Relaxed structures from a DFT study of C on Si's site near the interface of nitrided SiO2 on 4H-SiC(11-20)

They can include metastable forms and reference structures, such as a clean host or a free molecule. Learned potentials proposed many of the starting structures, and made any amorphous part.

A periodic cell (C69H4N12O60Si106, charge -2), relaxed in r2SCAN:
251
Lattice="10.6618 0 0 0 10.0772 0 0.2082 1.0451 27.3764" pbc="T T T"
Si 2.601 0.171 0.625
C 2.7 2.147 0.57
Si 8.005 0.336 0.699
Si 0.906 2.911 0.656
Si 6.257 7.857 0.682
C 6.253 9.728 0.665
Si 6.284 2.866 0.785
Si 4.607 5.307 0.785
Si 9.878 5.484 0.761
Si 0.826 7.864 0.834
N 7.854 2.14 0.885
N 6.231 4.626 0.901
N 0.824 4.687 0.861
N 4.646 7.048 0.906
N 0.978 9.615 0.866
N 9.857 7.253 0.966
C 8.612 8.089 1.459
C 10.677 2.099 2.137
C 7.347 7.266 2.059
C 8.922 9.551 2.08
C 3.612 9.659 2.128
Si 10.674 0.182 2.191
Si 5.373 0.267 2.186
C 5.347 2.154 2.241
Si 3.582 2.752 2.208
Si 8.899 2.772 2.161
C 3.583 4.648 2.215
C 8.933 4.662 2.152
Si 1.805 5.283 2.205
Si 7.216 5.353 2.184
C 1.863 7.157 2.223
Si 3.65 7.749 2.196
Si 2.714 0.198 3.707
Si 8.109 0.172 3.692
C 2.7 2.1 3.728
C 8.074 2.109 3.733
Si 0.919 2.731 3.714
Si 6.293 2.765 3.746
C 0.953 4.607 3.745
C 6.303 4.671 3.745
Si 4.515 5.278 3.749
C 4.567 7.176 3.744
Si 6.389 7.789 3.682
C 0.941 9.664 3.749
C 6.301 9.68 3.712
Si 9.847 5.312 3.759
Si 0.936 7.755 3.78
C 9.957 7.079 3.942
Si 0.062 0.213 5.271
Si 5.419 0.225 5.25
C 0.058 2.11 5.279
C 5.399 2.127 5.282
Si 3.615 2.742 5.26
Si 8.943 2.733 5.272
C 3.623 4.631 5.287
C 8.939 4.608 5.286
Si 1.84 5.271 5.266
Si 7.187 5.277 5.275
C 1.913 7.163 5.304
C 7.206 7.167 5.28
Si 3.669 7.787 5.278
Si 9.003 7.757 5.267
C 3.638 9.678 5.263
C 8.956 9.658 5.287
C 2.73 2.121 6.818
C 8.059 2.111 6.832
Si 0.95 2.745 6.8
Si 6.288 2.748 6.81
C 0.955 4.633 6.821
C 6.29 4.637 6.828
Si 4.516 5.267 6.812
Si 9.839 5.275 6.8
C 4.541 7.162 6.838
Si 0.97 7.774 6.808
Si 6.314 7.786 6.799
C 0.963 9.669 6.83
C 6.291 9.674 6.811
Si 2.737 10.301 6.798
Si 8.071 10.293 6.804
C 9.852 7.162 6.875
Si 3.618 2.747 8.349
Si 1.842 5.267 8.344
Si 7.182 5.271 8.349
Si 5.404 10.307 8.333
C 0.066 2.119 8.36
C 5.394 2.125 8.355
Si 8.949 2.744 8.354
C 3.62 4.636 8.362
C 8.954 4.631 8.365
C 1.861 7.16 8.364
C 7.192 7.163 8.36
Si 3.635 7.785 8.352
Si 8.969 7.784 8.368
C 3.625 9.676 8.36
C 8.959 9.674 8.371
Si 0.073 10.3 8.358
C 2.725 2.123 9.912
C 8.055 2.124 9.914
Si 0.944 2.742 9.89
Si 6.279 2.751 9.88
C 0.952 4.631 9.899
C 6.286 4.64 9.9
Si 4.512 5.27 9.885
Si 9.836 5.263 9.892
C 4.526 7.167 9.91
C 9.857 7.157 9.916
Si 0.972 7.78 9.886
Si 6.303 7.789 9.877
C 0.962 9.671 9.927
C 6.292 9.677 9.882
Si 2.737 10.303 9.895
Si 8.071 10.307 9.891
C 5.394 2.137 11.425
C 10.716 2.118 11.442
Si 3.605 2.754 11.443
C 3.631 4.646 11.436
Si 1.845 5.257 11.419
Si 7.163 5.275 11.429
C 1.864 7.164 11.423
C 7.192 7.172 11.423
Si 3.645 7.788 11.441
Si 8.98 7.788 11.429
C 8.953 9.681 11.449
Si 5.412 10.312 11.402
Si 8.931 2.736 11.454
C 8.936 4.629 11.453
C 3.624 9.686 11.457
Si 10.73 10.297 11.466
C 2.676 2.134 13.037
C 8.029 2.116 13.045
Si 0.9 2.712 13.002
Si 6.26 2.761 12.974
C 0.941 4.616 12.979
C 6.277 4.651 13.02
Si 4.492 5.28 12.989
Si 9.854 5.274 12.955
C 4.567 7.162 13.022
C 9.901 7.161 12.972
Si 1.008 7.778 12.97
Si 6.333 7.788 12.97
C 6.305 9.683 12.953
Si 2.717 10.326 12.996
Si 8.083 10.289 13.005
C 0.963 9.667 13.083
N 2.024 7.098 14.248
N 10.586 1.998 14.329
N 5.233 2.134 14.263
N 3.502 4.618 14.315
N 7.333 7.132 14.284
Si 1.89 5.361 14.405
Si 8.948 7.809 14.438
N 9.019 9.572 14.357
Si 5.356 10.447 14.361
Si 9.001 2.755 14.533
Si 3.649 2.865 14.458
Si 7.249 5.373 14.46
Si 3.599 7.813 14.475
C 3.66 9.678 14.48
C 9.006 4.66 14.553
Si 10.608 10.322 14.559
H 3.15 10.036 15.384
O 6.348 10.102 15.584
O 0.927 5.149 15.733
H 8.428 2.263 15.808
O 6.464 4.934 15.812
O 9.649 7.106 15.761
Si 9.987 5.494 15.916
O 4.179 7.324 15.92
O 3.14 2.521 15.993
O 0.442 9.904 16.093
O 4.146 4.686 17.129
Si 5.73 5.051 17.224
Si 6.395 10.017 17.162
Si 3.323 3.323 17.403
O 9.551 5.06 17.419
Si 4.634 7.599 17.439
O 5.144 9.119 17.642
O 7.78 9.351 17.594
Si 0.528 9.982 17.721
O 6.403 1.417 17.767
O 5.831 6.562 17.779
O 0.389 1.453 18.142
O 1.892 3.584 18.081
O 6.393 3.999 18.25
O 1.952 9.443 18.273
O 4.205 2.501 18.498
O 3.424 7.347 18.482
O 10.077 9.159 18.585
Si 5.812 2.564 18.708
Si 0.943 2.673 19.027
Si 9.872 5.036 19.001
Si 8.521 9.295 19.02
O 0.433 6.053 19.34
Si 2.74 8.523 19.355
O 10.318 3.549 19.456
O 7.876 8.033 19.791
O 8.61 5.509 19.911
O 8.254 10.602 19.951
O 3.931 9.34 20.069
O 6.278 2.327 20.217
O 1.815 2.181 20.288
O 1.775 7.925 20.511
Si 0.646 6.806 20.766
Si 8.415 6.88 20.78
Si 7.19 1.219 20.971
O 9.882 7.43 21.23
Si 4.546 9.799 21.492
O 6.137 10.153 21.459
O 3.761 1.085 21.832
Si 2.349 1.854 21.77
O 1.014 5.746 21.933
O 7.437 6.655 22.03
O 8.034 2.01 22.101
O 1.194 0.958 22.465
O 4.251 8.608 22.536
O 2.626 3.188 22.644
O 9.651 4.165 22.635
O 6.969 4.263 22.92
Si 8.295 3.324 23.035
Si 10.81 5.187 23.199
Si 6.81 5.837 23.307
O 5.27 6.342 23.551
Si 4.887 7.916 23.862
O 10.148 6.394 24.008
O 6.339 8.584 24.01
Si 0.987 10.845 24.069
Si 2.293 3.404 24.223
O 1.172 4.551 24.257
O 10.08 10.774 24.35
O 1.835 9.578 24.544
O 8.546 2.831 24.551
O 7.668 6.015 24.668
O 1.618 2.062 24.809
O 8.833 8.306 25.007
O 7.519 10.568 24.962
O 3.578 3.761 25.104
O 3.927 8.23 25.13
Si 8.859 1.367 25.171
Si 9.062 6.713 25.157
Si 7.376 8.98 25.173
Si 2.764 9.163 25.817
O 6.781 8.407 26.536
Si 4.032 4.012 26.649
O 9.489 6.207 26.619
O 3.333 10.489 26.615
O 9.167 1.354 26.729
O 5.588 3.501 26.83
H 0.393 3.643 26.783
O 4.114 5.641 26.846
O 1.778 8.378 26.824
H 5.905 1.054 27.17

A periodic cell (C69H4N12O60Si106, charge -1, net moment 1 μB), relaxed in r2SCAN:
251
Lattice="10.6618 0 0 0 10.0772 0 0.2082 1.0451 27.3764" pbc="T T T"
Si 2.606 0.172 0.609
C 2.7 2.149 0.56
Si 0.906 2.91 0.645
Si 8 0.393 0.697
Si 6.215 7.846 0.681
C 6.277 9.716 0.665
Si 6.275 2.871 0.781
Si 4.605 5.296 0.783
Si 9.874 5.469 0.755
Si 0.834 7.877 0.835
N 7.856 2.151 0.892
N 6.234 4.629 0.896
N 0.821 4.69 0.86
N 4.652 7.044 0.911
N 0.981 9.622 0.859
N 9.835 7.272 0.998
C 8.759 7.984 1.757
C 7.373 7.277 2.047
C 10.675 2.099 2.133
C 8.923 9.528 2.068
C 3.614 9.662 2.119
Si 0.031 0.188 2.184
Si 5.374 0.268 2.186
C 5.347 2.154 2.235
Si 3.579 2.752 2.202
Si 8.907 2.779 2.173
C 3.583 4.649 2.211
C 8.936 4.663 2.152
Si 1.805 5.281 2.205
Si 7.218 5.34 2.182
C 1.86 7.158 2.218
Si 3.644 7.754 2.201
Si 2.715 0.205 3.706
Si 8.09 0.175 3.701
C 2.701 2.104 3.722
C 8.077 2.107 3.729
Si 0.921 2.734 3.718
Si 6.292 2.766 3.745
C 0.955 4.61 3.743
C 6.306 4.677 3.738
C 4.566 7.177 3.739
Si 6.379 7.801 3.695
C 0.939 9.669 3.743
C 6.294 9.685 3.711
Si 4.513 5.277 3.751
Si 9.852 5.311 3.768
Si 0.939 7.758 3.785
C 9.949 7.088 3.923
Si 0.066 0.218 5.276
Si 5.413 0.233 5.257
C 0.06 2.114 5.276
C 5.399 2.133 5.277
Si 3.614 2.746 5.263
Si 8.946 2.735 5.278
C 3.625 4.634 5.283
C 8.941 4.611 5.282
Si 1.842 5.271 5.271
Si 7.187 5.278 5.279
C 1.91 7.165 5.299
C 7.205 7.169 5.27
Si 3.668 7.789 5.284
Si 9.005 7.759 5.271
C 3.634 9.681 5.257
C 8.958 9.662 5.274
C 2.731 2.124 6.814
C 8.06 2.115 6.828
Si 0.952 2.748 6.805
Si 6.288 2.752 6.813
C 0.956 4.636 6.818
C 6.291 4.64 6.824
Si 4.516 5.269 6.816
Si 9.841 5.275 6.807
C 4.54 7.165 6.833
Si 0.971 7.776 6.813
Si 6.311 7.788 6.801
C 0.963 9.671 6.826
C 6.292 9.677 6.806
Si 2.736 10.305 6.802
Si 8.072 10.299 6.805
C 9.852 7.164 6.867
Si 1.843 5.269 8.349
Si 5.404 10.309 8.337
C 0.067 2.122 8.356
C 5.395 2.127 8.351
Si 8.95 2.746 8.358
Si 3.619 2.75 8.353
C 3.621 4.639 8.358
C 8.954 4.633 8.362
Si 7.183 5.273 8.352
C 1.86 7.162 8.36
C 7.192 7.166 8.352
Si 3.635 7.788 8.355
Si 8.969 7.786 8.369
C 3.625 9.679 8.355
C 8.959 9.676 8.362
Si 0.073 10.303 8.361
C 2.726 2.126 9.909
C 8.056 2.126 9.91
Si 0.945 2.744 9.894
Si 6.28 2.754 9.882
C 0.953 4.633 9.896
C 6.287 4.643 9.897
Si 4.512 5.272 9.888
Si 9.837 5.265 9.895
C 4.526 7.169 9.905
C 9.857 7.16 9.91
Si 0.972 7.783 9.888
Si 6.303 7.791 9.878
C 0.962 9.674 9.922
C 6.292 9.679 9.877
Si 2.738 10.306 9.898
Si 8.071 10.309 9.891
C 5.395 2.139 11.421
C 10.717 2.12 11.439
Si 3.606 2.756 11.446
C 3.632 4.649 11.433
C 8.937 4.631 11.449
Si 1.845 5.259 11.422
Si 7.164 5.277 11.431
C 1.864 7.166 11.419
C 7.192 7.174 11.418
Si 3.645 7.79 11.443
Si 8.98 7.79 11.429
C 8.953 9.683 11.444
Si 5.413 10.314 11.404
Si 8.932 2.738 11.456
C 3.625 9.688 11.453
Si 10.731 10.299 11.468
C 2.677 2.136 13.035
C 8.03 2.119 13.042
Si 0.901 2.713 13.004
Si 6.261 2.763 12.975
C 0.942 4.617 12.977
C 6.277 4.653 13.017
Si 4.492 5.282 12.991
Si 9.854 5.275 12.957
C 4.566 7.164 13.018
C 9.901 7.162 12.967
Si 1.008 7.78 12.971
Si 6.332 7.789 12.971
C 6.305 9.685 12.95
Si 2.718 10.328 12.997
Si 8.083 10.291 13.005
C 0.963 9.669 13.08
N 2.024 7.099 14.243
N 10.587 1.999 14.325
N 5.234 2.135 14.259
N 3.502 4.619 14.312
N 7.333 7.133 14.279
Si 1.89 5.363 14.407
Si 8.948 7.811 14.437
N 9.02 9.573 14.352
Si 5.357 10.448 14.364
Si 9.002 2.758 14.534
Si 3.65 2.866 14.46
Si 7.249 5.374 14.463
Si 3.6 7.814 14.476
C 3.661 9.68 14.479
C 9.006 4.662 14.551
Si 10.609 10.323 14.56
H 3.15 10.037 15.383
O 6.351 10.103 15.583
O 0.926 5.15 15.731
H 8.426 2.262 15.805
O 6.466 4.932 15.812
O 9.65 7.108 15.756
Si 9.986 5.496 15.917
O 4.183 7.32 15.915
O 3.141 2.519 15.991
O 0.443 9.899 16.09
O 4.148 4.684 17.125
Si 5.732 5.049 17.227
Si 6.393 10.016 17.163
Si 3.323 3.323 17.403
O 9.545 5.062 17.418
Si 4.633 7.596 17.437
O 5.139 9.118 17.637
O 7.777 9.349 17.596
Si 0.527 9.98 17.72
O 6.401 1.415 17.768
O 5.832 6.561 17.778
O 0.385 1.452 18.132
O 1.889 3.585 18.074
O 6.393 3.997 18.254
O 1.95 9.443 18.275
O 4.203 2.501 18.501
O 3.42 7.342 18.474
O 10.076 9.158 18.586
Si 5.81 2.562 18.711
Si 0.938 2.673 19.016
Si 9.865 5.033 19
Si 8.52 9.293 19.022
O 0.425 6.051 19.338
Si 2.737 8.516 19.351
O 10.313 3.546 19.452
O 7.877 8.03 19.796
O 8.605 5.503 19.917
O 8.251 10.596 19.959
O 3.934 9.325 20.071
O 6.273 2.32 20.222
O 1.812 2.178 20.277
O 1.774 7.92 20.51
Si 0.645 6.802 20.762
Si 8.414 6.877 20.781
Si 7.185 1.212 20.974
O 9.882 7.419 21.241
Si 4.542 9.792 21.491
O 6.133 10.146 21.472
O 3.753 1.075 21.831
Si 2.348 1.853 21.753
O 1.018 5.738 21.93
O 7.435 6.657 22.037
O 8.025 2 22.115
O 1.186 0.966 22.459
O 4.237 8.607 22.547
O 2.629 3.185 22.632
O 9.649 4.156 22.637
O 6.967 4.259 22.93
Si 8.291 3.319 23.033
Si 10.814 5.176 23.189
Si 6.805 5.834 23.304
O 5.263 6.333 23.557
Si 4.864 7.901 23.862
O 10.157 6.379 24.012
O 6.308 8.577 24.045
Si 0.99 10.849 24.056
Si 2.298 3.398 24.206
O 1.171 4.537 24.255
O 10.086 10.78 24.362
O 1.822 9.569 24.535
O 8.545 2.838 24.561
O 7.661 6.02 24.673
O 1.639 2.052 24.809
O 7.516 10.57 24.945
O 8.837 8.31 24.971
O 3.583 3.763 25.094
Si 9.061 6.717 25.136
O 3.903 8.201 25.142
Si 8.854 1.368 25.157
Si 7.382 8.983 25.154
Si 2.742 9.15 25.802
Si 4.032 4.012 26.631
O 9.486 6.245 26.619
O 6.871 8.433 26.569
O 3.329 10.463 26.618
O 9.143 1.32 26.732
O 5.588 3.5 26.828
H 0.384 3.647 26.777
O 4.117 5.641 26.843
O 1.737 8.38 26.817
H 5.93 1.04 27.166

A periodic cell (C69H4N12O60Si106), relaxed in r2SCAN:
251
Lattice="10.6618 0 0 0 10.0772 0 0.2082 1.0451 27.3764" pbc="T T T"
Si 2.621 0.163 0.599
C 2.717 2.138 0.554
Si 0.928 2.896 0.632
Si 8.047 0.316 0.747
Si 9.904 5.446 0.737
Si 6.321 7.807 0.744
C 6.323 9.668 0.711
Si 6.297 2.828 0.786
Si 4.643 5.276 0.787
Si 0.854 7.871 0.818
N 7.875 2.085 0.925
N 6.262 4.592 0.907
N 0.844 4.668 0.858
N 0.992 9.618 0.866
N 4.742 7.021 0.956
N 9.891 7.215 1.078
C 0.028 2.101 2.132
C 8.94 4.636 2.13
C 3.627 9.66 2.119
Si 0.061 0.201 2.191
Si 5.387 0.257 2.195
C 5.354 2.14 2.24
Si 3.587 2.746 2.193
Si 8.918 2.752 2.175
C 3.594 4.645 2.209
Si 1.824 5.283 2.188
Si 7.215 5.298 2.206
C 1.891 7.163 2.196
C 7.426 7.222 2.178
Si 3.679 7.755 2.195
C 8.981 9.499 2.187
C 9.01 7.781 2.251
C 9.751 7.245 3.61
Si 2.727 0.222 3.704
Si 8.08 0.204 3.729
C 2.695 2.123 3.718
C 8.075 2.123 3.741
Si 0.915 2.752 3.714
C 0.932 4.656 3.735
Si 9.812 5.3 3.695
Si 0.943 7.803 3.718
Si 6.349 7.803 3.726
C 0.95 9.689 3.746
C 6.291 9.689 3.73
Si 6.283 2.762 3.754
C 6.298 4.666 3.752
Si 4.506 5.276 3.753
C 4.549 7.178 3.753
Si 8.943 7.81 5.247
Si 0.066 0.24 5.283
Si 5.4 0.241 5.268
C 0.056 2.134 5.272
C 5.387 2.138 5.281
Si 3.604 2.755 5.266
Si 8.945 2.758 5.277
C 3.608 4.645 5.28
C 8.945 4.658 5.256
Si 1.828 5.273 5.271
Si 7.169 5.286 5.287
C 1.829 7.171 5.259
C 7.179 7.18 5.282
Si 3.626 7.799 5.271
C 3.62 9.688 5.257
C 8.951 9.69 5.283
C 2.723 2.135 6.813
C 8.053 2.142 6.82
Si 0.947 2.758 6.811
Si 6.275 2.764 6.817
C 0.947 4.646 6.814
C 6.277 4.653 6.821
Si 4.499 5.279 6.818
Si 9.836 5.279 6.801
C 4.501 7.176 6.817
C 9.843 7.174 6.782
Si 0.956 7.798 6.804
Si 6.28 7.803 6.809
C 0.954 9.687 6.823
C 6.281 9.691 6.809
Si 2.728 10.318 6.808
Si 8.059 10.324 6.815
C 5.386 2.14 8.35
C 8.944 4.651 8.347
C 1.842 7.174 8.341
C 7.174 7.177 8.339
Si 8.951 7.799 8.332
Si 5.392 10.323 8.345
C 10.72 2.135 8.352
Si 3.61 2.761 8.358
Si 8.943 2.761 8.36
C 3.611 4.65 8.355
Si 1.834 5.279 8.351
Si 7.169 5.284 8.353
Si 3.617 7.801 8.356
C 3.615 9.691 8.353
C 8.95 9.688 8.351
Si 0.065 10.318 8.366
C 2.718 2.137 9.907
C 8.05 2.138 9.902
Si 0.938 2.755 9.897
Si 6.272 2.765 9.886
C 0.944 4.645 9.889
C 6.279 4.654 9.892
Si 4.503 5.283 9.89
Si 9.829 5.277 9.889
C 4.514 7.18 9.895
C 9.843 7.173 9.87
Si 0.96 7.796 9.88
Si 6.292 7.803 9.878
C 0.953 9.686 9.917
C 6.284 9.691 9.876
Si 2.729 10.318 9.903
Si 8.063 10.32 9.893
C 5.388 2.15 11.418
C 10.71 2.13 11.436
C 8.93 4.643 11.438
C 3.624 4.659 11.429
Si 1.838 5.269 11.422
Si 7.156 5.288 11.432
C 1.854 7.176 11.405
C 7.183 7.184 11.408
Si 3.636 7.801 11.441
Si 8.97 7.801 11.412
C 3.618 9.698 11.45
C 8.947 9.693 11.435
Si 5.405 10.325 11.409
Si 8.926 2.748 11.456
Si 3.599 2.767 11.451
Si 10.724 10.31 11.471
C 9.893 7.172 12.946
C 6.3 9.694 12.949
C 2.673 2.146 13.034
C 8.026 2.128 13.035
Si 0.897 2.722 13.006
Si 6.256 2.772 12.976
C 0.936 4.627 12.97
C 6.271 4.662 13.012
Si 4.486 5.291 12.991
Si 9.849 5.285 12.951
C 4.559 7.174 13.009
Si 1.001 7.79 12.964
Si 6.325 7.799 12.969
Si 2.712 10.338 13.001
Si 8.078 10.3 13.005
C 0.957 9.678 13.075
N 2.018 7.107 14.23
N 10.581 2.006 14.322
N 5.23 2.143 14.254
N 3.496 4.627 14.307
N 7.329 7.14 14.269
N 9.017 9.581 14.344
Si 1.885 5.372 14.405
Si 8.942 7.819 14.428
Si 5.355 10.457 14.371
Si 8.997 2.767 14.533
Si 3.648 2.875 14.466
C 9.002 4.671 14.542
Si 7.245 5.381 14.463
Si 3.594 7.822 14.474
C 3.657 9.688 14.478
Si 10.606 10.33 14.565
H 3.146 10.043 15.384
O 6.353 10.114 15.586
O 0.921 5.157 15.725
O 9.652 7.115 15.738
H 8.416 2.272 15.8
O 6.467 4.933 15.809
Si 9.982 5.504 15.914
O 4.181 7.317 15.903
O 3.145 2.523 15.993
O 0.444 9.899 16.087
O 4.154 4.682 17.121
Si 5.737 5.048 17.229
Si 6.388 10.015 17.169
Si 3.33 3.324 17.41
O 9.534 5.07 17.41
Si 4.63 7.593 17.429
O 5.126 9.119 17.623
O 7.766 9.338 17.606
Si 0.53 9.976 17.723
O 6.4 1.413 17.779
O 5.835 6.565 17.768
O 0.391 1.45 18.124
O 1.892 3.587 18.072
O 6.4 3.997 18.256
O 1.951 9.437 18.284
O 4.209 2.507 18.51
O 3.414 7.332 18.459
O 10.073 9.157 18.581
Si 5.818 2.564 18.722
Si 0.938 2.673 19.009
Si 9.86 5.03 18.993
Si 8.52 9.289 19.028
O 0.422 6.047 19.326
O 10.309 3.542 19.439
Si 2.741 8.5 19.351
O 7.885 8.028 19.812
O 8.605 5.496 19.919
O 8.255 10.594 19.965
O 3.949 9.287 20.079
O 6.287 2.321 20.233
O 1.81 2.178 20.273
O 1.782 7.9 20.512
Si 0.652 6.782 20.756
Si 8.423 6.868 20.787
Si 7.191 1.205 20.985
O 9.893 7.399 21.251
Si 4.55 9.771 21.494
O 6.137 10.14 21.482
Si 2.351 1.845 21.743
O 3.74 1.043 21.828
O 1.026 5.702 21.91
O 8.029 1.973 22.145
O 7.451 6.642 22.051
O 1.174 0.984 22.461
O 2.659 3.173 22.625
O 4.267 8.595 22.571
O 9.671 4.114 22.663
O 6.99 4.237 22.962
Si 8.308 3.288 23.063
Si 0.177 5.147 23.18
Si 6.828 5.815 23.315
O 5.289 6.318 23.579
Si 4.881 7.881 23.882
O 10.187 6.356 24.001
O 6.31 8.566 24.128
Si 1.009 10.853 24.055
Si 2.33 3.388 24.195
O 1.205 4.528 24.253
O 10.116 10.768 24.408
O 1.851 9.569 24.513
O 8.562 2.813 24.6
O 7.685 6.01 24.687
O 1.675 2.045 24.815
O 8.875 8.297 24.951
O 7.543 10.55 25.015
O 3.615 3.753 25.089
Si 9.093 6.704 25.115
Si 8.884 1.35 25.202
O 3.904 8.166 25.16
Si 7.425 8.959 25.195
Si 2.748 9.135 25.783
Si 4.061 3.998 26.621
O 9.526 6.249 26.608
O 7.004 8.398 26.644
O 3.34 10.432 26.628
O 9.187 1.274 26.784
O 5.612 3.467 26.836
H 0.393 3.632 26.773
O 4.155 5.626 26.849
O 1.72 8.376 26.794
H 6.003 11.037 27.182
